Relaxed structures: Os(0001) on Zr-ended CaZrO3(010) (orthorhombic perovskite structure)

The metal film is strained to fit the substrate, and the learned potential PET-MAD placed it. DFT then relaxed the substrate's upper half and the film's two nearest planes, with the rest of the film rigid.

The strained film alone (40 Os atoms), relaxed in r2SCAN+rVV10:
40
Lattice="5.5648 0 0 0 11.5106 0 0 0 34.0568" pbc="T T F"
Os 1.483 3.903 22.05
Os 4.831 10.816 22.045
Os 0.579 1.511 22.077
Os 3.306 1.54 22.07
Os 4.332 3.866 22.062
Os 2.717 6.152 22.063
Os 5.481 6.161 22.059
Os 1.062 8.45 22.075
Os 3.873 8.442 22.075
Os 2.1 10.78 22.054
Os 4.714 0.797 24.15
Os 0.203 3.119 24.148
Os 2.483 7.705 24.143
Os 1.947 0.786 24.152
Os 2.966 3.132 24.151
Os 1.336 5.417 24.155
Os 4.128 5.41 24.151
Os 5.262 7.707 24.151
Os 0.747 10.038 24.153
Os 3.538 10.03 24.153
Os 0.453 1.573 26.311
Os 3.235 1.573 26.311
Os 1.566 3.875 26.311
Os 4.348 3.875 26.311
Os 2.679 6.177 26.311
Os 5.461 6.177 26.311
Os 1.009 8.479 26.311
Os 3.792 8.479 26.311
Os 2.122 10.781 26.311
Os 4.905 10.781 26.311
Os 1.937 0.805 28.467
Os 4.719 0.805 28.467
Os 0.267 3.107 28.467
Os 3.05 3.107 28.467
Os 1.38 5.409 28.467
Os 4.163 5.409 28.467
Os 2.493 7.712 28.467
Os 5.276 7.712 28.467
Os 0.824 10.014 28.467
Os 3.606 10.014 28.467

The substrate's slab alone (16 Ca, 48 O and 16 Zr atoms), relaxed in r2SCAN+rVV10:
80
Lattice="5.5648 0 0 0 11.5106 0 0 0 34.0568" pbc="T T F"
O 3.323 2.582 5.5
O 5.023 5.46 5.5
O 3.323 8.337 5.5
O 5.023 11.215 5.5
Ca 2.917 0.357 5.663
Ca 5.43 3.235 5.663
Ca 2.917 6.112 5.663
Ca 5.43 8.99 5.663
O 1.04 1.773 7.01
O 1.742 4.651 7.01
O 1.04 7.528 7.01
O 1.742 10.406 7.01
Zr 0.019 0.017 7.43
Zr 2.763 2.894 7.43
Zr 0.019 5.772 7.43
Zr 2.763 8.65 7.43
O 3.821 1.076 7.862
O 4.525 3.954 7.862
O 3.821 6.832 7.862
O 4.525 9.709 7.862
O 0.599 0.243 9.471
Ca 5.496 2.574 9.476
O 2.183 3.121 9.471
Ca 2.85 5.451 9.476
O 0.599 5.999 9.471
Ca 5.496 8.329 9.476
O 2.183 8.876 9.471
Ca 2.85 11.207 9.476
O 3.879 1.15 11
O 4.468 4.028 11
O 3.879 6.906 11
O 4.468 9.783 11
Zr 2.779 2.876 11.458
Zr 0.003 5.753 11.458
Zr 2.779 8.631 11.458
Zr 0.003 11.509 11.458
O 1.095 1.729 11.929
O 1.687 4.607 11.929
O 1.095 7.484 11.929
O 1.687 10.362 11.929
Ca 2.706 0.3 13.465
O 3.387 2.635 13.465
Ca 0.076 3.178 13.465
O 4.96 5.513 13.465
Ca 2.706 6.056 13.465
O 3.387 8.391 13.465
Ca 0.076 8.933 13.465
O 4.96 11.268 13.465
O 1.128 1.696 14.967
O 1.654 4.574 14.966
O 1.128 7.452 14.967
O 1.654 10.329 14.966
Zr 5.562 0.015 15.444
Zr 2.785 2.892 15.444
Zr 5.562 5.77 15.444
Zr 2.785 8.648 15.444
O 3.899 1.172 15.947
O 4.448 4.049 15.948
O 3.899 6.927 15.947
O 4.448 9.805 15.948
O 0.634 0.221 17.46
O 2.148 3.099 17.46
O 0.634 5.977 17.46
O 2.148 8.854 17.46
Ca 5.408 2.624 17.583
Ca 2.939 5.502 17.583
Ca 5.408 8.379 17.583
Ca 2.939 11.257 17.583
O 3.983 1.303 19.013
O 4.364 4.181 19.013
O 3.983 7.059 19.013
O 4.364 9.936 19.013
Zr 2.654 2.866 19.369
Zr 0.129 5.743 19.369
Zr 2.654 8.621 19.369
Zr 0.129 11.498 19.369
O 1.073 1.756 19.832
O 1.71 4.634 19.832
O 1.073 7.511 19.832
O 1.71 10.389 19.832

The strained film alone (40 Os atoms), relaxed in r2SCAN+rVV10:
40
Lattice="5.5648 0 0 0 11.5106 0 0 0 34.0568" pbc="T T F"
Os 1.587 1.55 22.134
Os 4.37 1.55 22.134
Os 2.7 3.852 22.134
Os 5.482 3.852 22.134
Os 1.031 6.154 22.134
Os 3.813 6.154 22.134
Os 2.144 8.456 22.134
Os 4.926 8.456 22.134
Os 0.474 10.758 22.134
Os 3.257 10.758 22.134
Os 0.225 0.807 24.221
Os 3.007 0.807 24.221
Os 1.338 3.109 24.221
Os 4.12 3.109 24.221
Os 2.451 5.411 24.221
Os 5.233 5.411 24.221
Os 0.781 7.713 24.221
Os 3.563 7.713 24.221
Os 1.894 10.015 24.221
Os 4.676 10.015 24.221
Os 1.572 1.566 26.38
Os 4.355 1.566 26.38
Os 2.685 3.868 26.38
Os 5.468 3.868 26.38
Os 1.016 6.171 26.38
Os 3.798 6.171 26.38
Os 2.129 8.473 26.38
Os 4.911 8.473 26.38
Os 0.459 10.775 26.38
Os 3.242 10.775 26.38
Os 0.274 0.799 28.536
Os 3.056 0.799 28.536
Os 1.387 3.101 28.536
Os 4.169 3.101 28.536
Os 2.5 5.403 28.536
Os 5.282 5.403 28.536
Os 0.83 7.705 28.536
Os 3.613 7.705 28.536
Os 1.943 10.007 28.536
Os 4.726 10.007 28.536
